Relaxed crystal structures

LaNiAs (I41md), relaxed in r2SCAN:
{"group": "I4_1md", "cell": {"a": 4.145, "c": 14.35}, "sites": [["La", "4a", 0, 0, 0], ["Ni", "4a", 0, 0, 0.5866], ["As", "4a", 0, 0, 0.418]]}
